Relaxed structures from a DFT study of a Ge dangling bond (backed by three Ge) near the interface of Al2O3 on Ge(001)

They can include metastable forms and reference structures, such as a clean host or a free molecule. Learned potentials proposed many of the starting structures, and made any amorphous part.

A reaction's end (Al52Ge96H5O90, net moment 1 μB), relaxed in r2SCAN:
243
Lattice="11.3521 0 0 0 11.3521 0 0.9681 0.4424 29.8057" pbc="T T T"
O 8.466 8.672 0.048
H 7.054 4.421 0.315
Ge 4.176 4.273 0.449
Ge 4.985 10.606 0.398
Ge 7.514 1.41 0.617
Ge 1.961 1.895 0.606
Ge 10.559 4.889 0.73
Ge 1.039 6.555 0.808
Ge 7.393 7.372 0.803
Ge 9.803 9.68 0.85
Ge 6.343 3.438 1.304
Ge 3.358 0.348 1.924
Ge 0.21 3.019 1.939
Ge 5.763 8.772 1.915
Ge 2.968 5.726 2.042
Ge 8.845 5.876 2.147
Ge 0.209 8.497 2.063
Ge 8.696 0.045 2.197
Ge 1.743 10.134 3.226
Ge 4.42 7.252 3.331
Ge 10.217 1.533 3.398
Ge 7.311 4.408 3.369
Ge 1.664 4.273 3.511
Ge 7.259 9.963 3.524
Ge 4.603 1.613 3.56
Ge 10.185 7.263 3.632
Ge 0.327 0.132 4.779
Ge 8.735 2.949 4.789
Ge 5.888 5.843 4.772
Ge 3.042 8.678 4.771
Ge 5.949 0.116 4.92
Ge 3.11 2.944 4.939
Ge 0.262 5.751 4.902
Ge 8.73 8.652 4.97
Ge 1.681 1.508 6.31
Ge 7.376 1.546 6.295
Ge 4.519 4.431 6.269
Ge 10.154 4.351 6.26
Ge 1.666 7.238 6.257
Ge 7.31 7.188 6.297
Ge 4.472 10.043 6.256
Ge 10.213 10.106 6.258
Ge 8.813 0.154 7.708
Ge 5.938 2.987 7.676
Ge 11.584 2.956 7.683
Ge 3.101 5.837 7.683
Ge 8.763 5.778 7.685
Ge 5.907 8.645 7.683
Ge 11.591 8.646 7.675
Ge 3.104 11.45 7.708
Ge 4.529 1.545 9.107
Ge 10.208 1.56 9.141
Ge 1.671 4.393 9.09
Ge 7.372 4.369 9.108
Ge 4.508 7.24 9.109
Ge 10.176 7.214 9.112
Ge 1.666 10.047 9.094
Ge 7.358 10.065 9.093
Ge 5.983 0.16 10.54
Ge 3.061 2.934 10.512
Ge 8.777 2.963 10.545
Ge 5.961 5.821 10.472
Ge 11.623 5.812 10.54
Ge 3.074 8.642 10.503
Ge 8.758 8.642 10.532
Ge 11.647 11.489 10.509
Ge 4.534 4.389 11.82
Ge 4.489 10.078 11.873
Ge 10.204 10.107 11.889
Ge 1.664 1.519 12.009
Ge 7.414 1.556 12.019
Ge 10.229 4.346 11.952
Ge 7.327 7.21 11.957
Ge 1.677 7.268 11.973
Ge 5.915 3.042 13.305
Ge 3.156 5.777 13.255
Ge 8.809 5.781 13.324
Ge 5.851 8.67 13.303
Ge 11.608 8.765 13.353
Ge 3.126 11.434 13.394
Ge 8.929 11.509 13.421
Ge 11.536 2.868 13.46
Ge 1.789 4.313 14.642
Ge 7.336 10.086 14.611
Ge 4.643 1.49 14.724
Ge 10.182 7.302 14.683
Ge 7.437 4.321 14.771
Ge 4.462 7.205 14.752
Ge 1.631 10.154 14.918
Ge 10.116 1.623 15.15
Ge 11.755 5.882 15.836
Ge 6.441 0.495 15.987
Ge 6.255 6.06 15.986
Ge 8.554 8.575 16.025
Ge 3.108 2.795 16.096
Ge 2.773 8.363 16.153
Ge 7.932 2.474 16.37
Ge 0.569 0.445 16.565
O 7.47 7.231 16.671
O 1.488 7.064 16.824
H 11.033 5.193 17.007
O 1.776 1.909 17.084
O 6.388 3.145 17.371
O 9.115 9.496 17.371
H 5.923 11.533 17.379
O 3.594 9.125 17.46
O 3.59 3.55 17.639
O 5.773 5.853 17.716
O 8.719 2.331 18.051
O 11.716 11.003 18.082
O 6.489 9.152 18.185
Al 5.258 4.225 18.393
Al 6.608 7.348 18.546
Al 1.859 3.15 18.57
Al 1.008 6.766 18.592
Al 4.796 9.178 18.682
O 1.705 5.096 18.81
Al 7.07 2.423 18.978
O 11.429 3.065 18.972
Al 8.364 9.369 18.981
O 5.793 1.293 19.217
O 1.29 8.335 19.191
O 10.768 6.212 19.33
O 8.151 7.575 19.389
Al 11.712 9.787 19.385
Al 9.888 2.222 19.528
O 5.071 7.683 19.577
O 6.628 3.967 19.719
O 4.38 4.768 19.829
O 10.077 9.164 19.83
O 4.474 10.408 19.909
Al 11.221 4.583 20.031
O 7.724 10.662 20.029
O 2.506 3.011 20.223
Al 6.042 11.302 20.206
O 8.127 1.892 20.345
Al 2.725 4.931 20.335
Al 9.803 7.436 20.327
O 10.285 0.696 20.542
O 9.791 3.74 20.676
O 1.375 10.711 20.689
Al 5.646 4.422 21.133
O 2.981 6.577 21.088
Al 3.115 10.492 21.072
O 1.079 4.973 21.284
Al 4.55 7.504 21.275
Al 8.563 11.664 21.34
Al 8.438 3.117 21.607
Al 11.636 0.449 21.654
O 5.678 6.122 21.69
O 11.191 7.386 21.721
O 8.804 6.957 21.812
Al 2.743 2.391 21.87
Al 1.421 6.621 21.93
O 3.476 0.661 22.009
O 3.529 9.01 21.985
O 6.3 11.538 21.979
O 4.602 3.28 22.059
O 6.276 8.513 22.091
O 0.989 1.898 22.33
O 7.288 4.206 22.333
Al 7.099 6.974 22.27
O 8.866 1.668 22.565
O 8.525 10.332 22.662
Al 4.942 0.62 23.05
Al 10.065 7.084 23.056
Al 6.784 9.867 23.1
O 11.294 10.891 23.158
O 2.605 3.257 23.492
O 1.746 6.714 23.591
Al 3.871 9.097 23.737
Al 4.325 3.454 23.808
O 5.139 10.392 23.848
O 7.42 6.43 23.941
Al 9.782 10.234 23.959
Al 0.935 2.693 24.067
Al 7.147 4.578 24.094
O 10.43 5.77 24.233
O 10.006 8.44 24.176
O 4.857 1.828 24.325
Al 8.916 1.823 24.277
O 4.474 7.609 24.286
O 10.341 2.885 24.448
O 5.336 4.767 24.505
O 7.419 2.746 24.556
O 2.614 10.023 24.645
Al 1.071 10.917 24.567
Al 0.83 5.914 24.735
O 7.153 9.117 24.827
O 9.051 11.552 24.985
O 1.372 1.235 25.062
O 0.934 4.234 25.209
Al 9.987 4.397 25.413
Al 4.88 6.35 25.354
Al 7.642 7.462 25.357
O 11.251 10.034 25.577
O 8.196 4.698 25.672
Al 10.72 8.225 25.934
Al 5.207 1.469 26.069
O 12.036 6.97 26.149
O 6.611 11.724 26.184
Al 7.359 3.211 26.305
Al 6.436 9.968 26.269
O 6.303 6.891 26.425
O 9.041 7.593 26.401
Al 3.254 10.153 26.373
O 3.756 0.582 26.488
O 3.683 5.916 26.564
O 2.861 3.126 26.745
Al 8.427 11.655 26.728
Al 2.181 1.464 26.784
O 5.725 2.968 26.828
O 8.559 2.133 26.925
O 4.886 9.595 26.935
Al 1.007 3.862 26.999
O 2.743 8.538 27.014
O 10.511 4.057 27.068
O 1.707 10.971 27.235
Al 2.17 6.837 27.266
O 7.928 9.928 27.326
Al 11.281 10.523 27.415
O 12 2.177 27.471
O 10.031 11.72 27.531
O 10.694 8.869 27.646
Al 10.216 2.247 27.733
Al 3.622 4.431 27.654
O 1.85 5.111 27.928
Al 8.962 8.596 27.945
Al 6.256 6.843 28.218
Al 3.872 8.644 28.479
O 5.453 5.271 28.581
H 5.477 10.637 28.837
O 7.938 7.33 28.871
O 2.627 7.298 28.999
Al 2.095 11.009 29.012
O 2.553 1.321 29.05
O 5.314 7.94 29.104
H 10.932 5.044 29.169
O 11.732 10.726 29.294
O 9.771 2.456 29.432
O 3.84 3.659 29.49
O 3.275 9.924 29.516
O 7.322 0.741 29.643

A reaction's end (Al52Ge96H5O90, net moment 1 μB), relaxed in r2SCAN:
243
Lattice="11.3521 0 0 0 11.3521 0 0.9681 0.4424 29.8057" pbc="T T T"
O 8.532 8.729 0.082
Ge 5.056 10.539 0.432
Ge 2.089 1.938 0.546
Ge 4.413 4.226 0.485
Ge 7.491 1.416 0.691
Ge 10.691 4.791 0.688
Ge 1.108 6.532 0.833
Ge 7.476 7.419 0.82
Ge 9.887 9.692 0.873
Ge 3.387 0.288 1.889
Ge 5.982 2.916 1.921
Ge 0.356 2.996 1.977
Ge 3.123 5.751 1.957
Ge 8.881 5.784 2.026
Ge 5.873 8.782 1.998
Ge 0.258 8.464 2.071
Ge 8.798 0.058 2.188
Ge 1.774 10.109 3.221
Ge 10.308 1.531 3.409
Ge 7.365 4.393 3.354
Ge 4.502 7.249 3.351
Ge 4.653 1.574 3.505
Ge 1.812 4.315 3.483
Ge 10.2 7.187 3.586
Ge 7.367 9.998 3.55
Ge 0.39 0.115 4.792
Ge 8.821 2.965 4.783
Ge 5.97 5.842 4.782
Ge 3.103 8.675 4.768
Ge 6.005 0.12 4.917
Ge 3.199 2.934 4.919
Ge 0.335 5.736 4.866
Ge 8.799 8.62 4.958
Ge 1.715 7.235 6.239
Ge 4.537 10.045 6.248
Ge 1.756 1.514 6.292
Ge 7.439 1.556 6.278
Ge 4.596 4.416 6.264
Ge 10.238 4.352 6.255
Ge 7.37 7.192 6.307
Ge 10.276 10.08 6.252
Ge 8.863 0.14 7.687
Ge 0.299 2.945 7.674
Ge 6.005 2.982 7.68
Ge 3.152 5.823 7.662
Ge 8.829 5.775 7.678
Ge 0.297 8.633 7.677
Ge 5.955 8.645 7.681
Ge 3.162 11.449 7.7
Ge 4.582 1.542 9.103
Ge 10.256 1.552 9.123
Ge 1.722 4.389 9.084
Ge 7.431 4.37 9.105
Ge 4.55 7.233 9.095
Ge 10.226 7.211 9.113
Ge 1.72 10.046 9.085
Ge 7.402 10.066 9.089
Ge 3.108 2.93 10.506
Ge 8.824 2.954 10.537
Ge 6.003 5.817 10.46
Ge 11.666 5.803 10.537
Ge 3.114 8.634 10.497
Ge 8.798 8.638 10.527
Ge 6.025 11.507 10.539
Ge 11.689 11.482 10.498
Ge 4.574 4.388 11.815
Ge 10.267 4.339 11.95
Ge 4.524 10.074 11.868
Ge 10.239 10.107 11.88
Ge 1.7 1.515 12
Ge 7.449 1.557 12.015
Ge 7.36 7.207 11.951
Ge 1.71 7.265 11.969
Ge 3.187 5.773 13.249
Ge 5.942 3.036 13.305
Ge 8.838 5.774 13.319
Ge 5.88 8.665 13.299
Ge 11.632 8.76 13.347
Ge 3.152 11.426 13.388
Ge 8.963 11.509 13.413
Ge 11.566 2.857 13.454
Ge 1.812 4.311 14.632
Ge 7.364 10.089 14.598
Ge 4.656 1.489 14.725
Ge 4.476 7.209 14.749
Ge 10.199 7.303 14.682
Ge 7.453 4.327 14.77
Ge 1.643 10.156 14.911
Ge 10.127 1.63 15.146
Ge 11.771 5.876 15.824
Ge 6.458 0.492 15.976
Ge 6.261 6.062 15.983
Ge 8.562 8.576 16.026
Ge 3.111 2.791 16.099
Ge 2.774 8.361 16.147
Ge 7.925 2.482 16.37
Ge 0.566 0.442 16.561
O 7.466 7.241 16.671
O 1.493 7.06 16.822
H 11.046 5.181 16.989
O 1.767 1.913 17.083
O 6.367 3.143 17.371
O 9.098 9.503 17.379
H 5.959 11.52 17.372
O 3.576 9.131 17.461
O 3.578 3.554 17.641
O 5.77 5.853 17.712
O 8.695 2.328 18.053
O 11.705 11.001 18.079
O 6.468 9.157 18.19
Al 5.238 4.229 18.39
Al 6.59 7.352 18.539
Al 1.831 3.148 18.564
Al 0.984 6.761 18.584
Al 4.774 9.181 18.684
O 1.676 5.09 18.804
Al 7.035 2.413 18.973
O 11.4 3.06 18.975
Al 8.337 9.374 18.984
O 5.762 1.279 19.214
O 1.262 8.329 19.189
O 10.741 6.211 19.324
O 8.128 7.578 19.387
Al 11.687 9.782 19.379
Al 9.855 2.222 19.529
O 5.048 7.681 19.57
O 6.595 3.955 19.727
O 4.354 4.781 19.821
O 10.051 9.167 19.833
O 4.442 10.397 19.924
Al 11.186 4.581 20.026
O 7.691 10.657 20.045
O 2.481 3.01 20.218
Al 6.007 11.297 20.218
O 8.092 1.888 20.341
Al 2.697 4.926 20.328
Al 9.773 7.437 20.323
O 10.248 0.699 20.547
O 9.751 3.743 20.673
O 1.344 10.702 20.691
Al 5.607 4.429 21.132
O 2.942 6.576 21.079
Al 3.081 10.48 21.085
O 1.046 4.965 21.278
Al 4.511 7.501 21.26
Al 8.531 11.668 21.346
Al 11.604 0.448 21.645
Al 8.387 3.125 21.598
O 5.637 6.129 21.696
O 11.154 7.38 21.716
O 8.76 6.978 21.812
Al 2.705 2.396 21.869
Al 1.383 6.613 21.923
O 3.429 0.658 22.015
O 3.495 8.993 22.003
O 6.245 11.528 21.992
O 4.547 3.305 22.06
O 6.226 8.517 22.108
O 0.947 1.905 22.318
O 7.241 4.213 22.339
Al 7.056 6.983 22.278
O 8.796 1.677 22.569
O 8.483 10.344 22.677
Al 4.887 0.607 23.063
Al 10.021 7.109 23.051
Al 6.742 9.874 23.11
O 11.251 10.9 23.149
O 2.553 3.262 23.495
O 1.706 6.702 23.586
Al 4.275 3.468 23.809
Al 3.831 9.07 23.76
O 7.373 6.442 23.948
O 5.089 10.382 23.867
Al 0.876 2.702 24.046
Al 9.742 10.26 23.973
Al 7.089 4.59 24.099
O 10.365 5.79 24.226
O 9.99 8.464 24.17
O 4.806 1.837 24.314
Al 8.843 1.839 24.281
O 10.274 2.898 24.427
O 4.41 7.602 24.395
O 5.28 4.779 24.528
O 7.353 2.767 24.579
O 2.566 10.024 24.639
Al 1.028 10.924 24.552
Al 12.113 5.929 24.724
O 7.112 9.121 24.836
O 1.301 1.244 25.049
O 9.002 11.576 24.999
O 0.85 4.245 25.191
Al 9.915 4.405 25.387
Al 4.863 6.34 25.447
Al 7.61 7.467 25.371
O 11.194 10.083 25.576
O 8.137 4.721 25.674
Al 10.696 8.269 25.93
Al 5.153 1.48 26.057
O 11.998 6.991 26.136
O 6.553 11.737 26.18
Al 7.282 3.25 26.337
Al 6.396 9.98 26.27
O 9.018 7.648 26.398
Al 3.22 10.153 26.366
O 3.699 0.59 26.46
O 6.308 6.878 26.471
O 2.73 3.111 26.68
O 3.722 5.878 26.728
Al 8.367 11.684 26.74
Al 2.098 1.449 26.755
O 5.634 2.988 26.824
O 8.479 2.153 26.937
Al 0.88 3.841 26.969
O 2.725 8.518 26.972
O 4.854 9.602 26.956
O 10.42 4.059 27.05
O 1.672 10.983 27.226
Al 2.108 6.847 27.282
O 7.889 9.968 27.325
Al 11.243 10.585 27.433
O 11.908 2.166 27.486
Al 3.426 4.356 27.645
O 10.684 8.924 27.642
O 9.958 11.749 27.585
Al 10.115 2.277 27.773
O 1.721 5.095 27.903
Al 8.956 8.67 27.937
H 10.235 6.001 28.209
Al 6.367 6.825 28.279
Al 3.857 8.621 28.436
H 10.539 6.593 28.55
O 6.248 5.184 28.875
O 7.957 7.486 28.895
H 5.576 10.485 28.89
O 2.581 1.373 29.008
O 2.525 7.335 28.982
Al 2.118 11.049 28.995
O 5.211 7.776 29.072
O 11.756 10.79 29.302
O 9.611 2.615 29.445
O 3.947 3.778 29.383
O 3.289 9.937 29.453
O 7.345 0.723 29.671

A reaction's end (Al52Ge96H5O90, net moment 1 μB), relaxed in r2SCAN:
243
Lattice="11.3521 0 0 0 11.3521 0 0.9681 0.4424 29.8057" pbc="T T T"
O 8.512 8.754 0.08
Ge 10.38 5.3 0.2
Ge 5.004 10.583 0.412
Ge 2.038 1.976 0.541
Ge 4.393 4.223 0.484
Ge 7.482 1.409 0.69
Ge 1.101 6.507 0.781
Ge 7.428 7.471 0.837
Ge 9.882 9.697 0.872
Ge 3.345 0.311 1.902
Ge 5.975 2.919 1.912
Ge 0.314 3.008 2.008
Ge 3.072 5.704 1.977
Ge 8.845 5.849 2.019
Ge 0.257 8.446 2.047
Ge 5.801 8.818 1.978
Ge 8.789 0.055 2.196
Ge 1.758 10.097 3.22
Ge 7.372 4.391 3.334
Ge 4.47 7.244 3.331
Ge 10.307 1.508 3.429
Ge 4.638 1.585 3.504
Ge 1.771 4.291 3.507
Ge 7.335 9.994 3.537
Ge 10.192 7.195 3.58
Ge 0.377 0.082 4.812
Ge 8.815 2.956 4.783
Ge 5.959 5.834 4.761
Ge 3.089 8.666 4.771
Ge 5.992 0.121 4.917
Ge 3.187 2.927 4.937
Ge 0.315 5.741 4.877
Ge 8.782 8.618 4.949
Ge 1.701 7.233 6.247
Ge 4.524 10.043 6.246
Ge 1.741 1.501 6.297
Ge 7.425 1.556 6.279
Ge 10.221 4.348 6.258
Ge 4.589 4.419 6.264
Ge 7.353 7.187 6.295
Ge 10.253 10.063 6.266
Ge 8.848 0.137 7.691
Ge 0.286 2.94 7.676
Ge 5.994 2.98 7.683
Ge 3.143 5.822 7.664
Ge 8.811 5.772 7.678
Ge 0.281 8.622 7.688
Ge 5.944 8.642 7.677
Ge 3.151 11.44 7.707
Ge 4.572 1.538 9.104
Ge 10.245 1.547 9.125
Ge 1.714 4.383 9.084
Ge 7.419 4.367 9.109
Ge 4.541 7.233 9.097
Ge 10.212 7.2 9.119
Ge 1.706 10.04 9.09
Ge 7.39 10.061 9.09
Ge 3.098 2.925 10.509
Ge 8.815 2.951 10.539
Ge 5.993 5.816 10.463
Ge 11.657 5.794 10.54
Ge 3.106 8.631 10.5
Ge 8.788 8.634 10.529
Ge 6.016 11.503 10.541
Ge 11.679 11.479 10.502
Ge 4.565 4.385 11.816
Ge 4.515 10.071 11.871
Ge 10.231 10.102 11.883
Ge 1.692 1.511 12.004
Ge 7.442 1.552 12.016
Ge 10.26 4.333 11.953
Ge 7.351 7.205 11.954
Ge 1.702 7.26 11.97
Ge 5.936 3.034 13.305
Ge 3.18 5.77 13.251
Ge 8.832 5.771 13.32
Ge 5.873 8.663 13.302
Ge 11.626 8.756 13.349
Ge 3.146 11.424 13.392
Ge 8.956 11.506 13.416
Ge 11.559 2.854 13.459
Ge 1.808 4.307 14.635
Ge 7.358 10.085 14.602
Ge 4.655 1.486 14.726
Ge 10.195 7.298 14.684
Ge 7.448 4.324 14.769
Ge 4.471 7.205 14.75
Ge 1.639 10.151 14.914
Ge 10.123 1.625 15.15
Ge 11.766 5.871 15.828
Ge 6.458 0.492 15.98
Ge 6.258 6.059 15.983
Ge 8.561 8.572 16.026
Ge 3.111 2.788 16.1
Ge 2.772 8.357 16.149
Ge 7.927 2.482 16.372
Ge 0.566 0.439 16.563
O 7.465 7.237 16.671
O 1.49 7.056 16.824
H 11.046 5.171 16.993
O 1.769 1.908 17.085
O 6.372 3.142 17.37
O 9.102 9.499 17.377
H 5.958 11.522 17.376
O 3.58 9.127 17.46
O 3.579 3.55 17.642
O 5.769 5.852 17.713
O 8.701 2.331 18.055
O 11.706 11.001 18.082
O 6.473 9.156 18.189
Al 5.242 4.227 18.391
Al 6.594 7.35 18.539
Al 1.839 3.146 18.567
Al 0.99 6.761 18.587
Al 4.779 9.18 18.682
O 1.681 5.089 18.808
Al 7.043 2.415 18.976
O 11.407 3.059 18.975
Al 8.343 9.373 18.983
O 5.769 1.282 19.216
O 1.269 8.33 19.19
O 10.747 6.211 19.327
O 8.133 7.577 19.386
Al 11.693 9.782 19.382
Al 9.862 2.222 19.531
O 5.054 7.681 19.57
O 6.602 3.959 19.724
O 4.359 4.778 19.823
O 10.057 9.166 19.832
O 4.449 10.397 19.921
Al 11.197 4.58 20.027
O 7.698 10.658 20.041
O 2.487 3.009 20.221
Al 6.014 11.296 20.215
O 8.1 1.891 20.345
Al 2.703 4.926 20.331
Al 9.779 7.437 20.324
O 10.255 0.698 20.547
O 9.764 3.741 20.677
O 1.351 10.703 20.692
Al 5.618 4.429 21.131
O 2.95 6.577 21.08
Al 3.089 10.48 21.085
O 1.054 4.967 21.282
Al 4.52 7.501 21.262
Al 8.535 11.667 21.346
Al 11.61 0.448 21.647
Al 8.402 3.123 21.604
O 5.646 6.128 21.696
O 11.163 7.384 21.718
O 8.769 6.978 21.813
Al 2.716 2.393 21.87
Al 1.391 6.617 21.924
O 3.442 0.657 22.015
O 3.505 8.995 22.002
O 6.259 11.529 21.988
O 4.562 3.301 22.06
O 6.236 8.516 22.106
O 0.957 1.903 22.32
O 7.256 4.216 22.334
Al 7.066 6.982 22.278
O 8.81 1.673 22.572
O 8.492 10.339 22.673
Al 4.902 0.608 23.06
Al 10.03 7.11 23.052
Al 6.754 9.87 23.11
O 11.261 10.897 23.15
O 2.567 3.259 23.495
O 1.717 6.707 23.587
Al 4.289 3.466 23.808
Al 3.843 9.074 23.759
O 7.386 6.444 23.95
O 5.104 10.383 23.865
Al 0.886 2.704 24.047
Al 9.75 10.255 23.969
Al 7.104 4.589 24.095
O 10.376 5.793 24.228
O 9.993 8.462 24.176
O 4.819 1.834 24.314
Al 8.856 1.839 24.285
O 10.284 2.902 24.426
O 4.427 7.606 24.389
O 5.297 4.778 24.522
O 7.363 2.766 24.57
O 2.579 10.032 24.635
Al 1.037 10.925 24.553
Al 12.123 5.932 24.724
O 7.131 9.118 24.836
O 9.015 11.57 24.995
O 1.308 1.246 25.052
O 0.863 4.248 25.186
Al 9.925 4.409 25.39
Al 4.892 6.344 25.435
Al 7.638 7.465 25.375
O 11.211 10.078 25.58
O 8.146 4.721 25.67
Al 10.711 8.268 25.938
Al 5.169 1.476 26.057
O 12.016 6.996 26.136
O 6.568 11.732 26.18
Al 7.295 3.248 26.328
Al 6.414 9.973 26.271
O 9.041 7.638 26.413
Al 3.231 10.163 26.363
O 3.711 0.595 26.463
O 6.331 6.884 26.471
O 2.743 3.115 26.678
O 3.748 5.884 26.71
Al 8.383 11.677 26.734
Al 2.109 1.454 26.758
O 5.65 2.984 26.822
O 8.497 2.149 26.912
Al 0.892 3.85 26.964
O 10.433 4.06 27.048
O 2.737 8.534 26.971
O 4.866 9.609 26.95
O 1.683 10.99 27.229
Al 2.145 6.858 27.261
O 7.906 9.959 27.327
Al 11.256 10.584 27.434
O 11.923 2.175 27.493
Al 3.441 4.368 27.63
O 9.972 11.748 27.576
O 10.702 8.923 27.65
Al 10.125 2.277 27.761
O 1.743 5.115 27.878
Al 8.976 8.666 27.953
Al 6.392 6.834 28.281
Al 3.895 8.633 28.428
O 6.212 5.198 28.872
H 10.867 6.643 28.859
O 7.996 7.458 28.906
H 5.536 10.552 28.858
O 2.591 1.373 29.013
O 2.63 7.308 28.963
Al 2.124 11.05 28.999
O 5.278 7.837 29.07
O 11.761 10.797 29.306
O 9.595 2.589 29.428
O 3.936 3.78 29.375
O 3.293 9.933 29.453
H 11.229 4.282 29.649
O 7.327 0.73 29.669
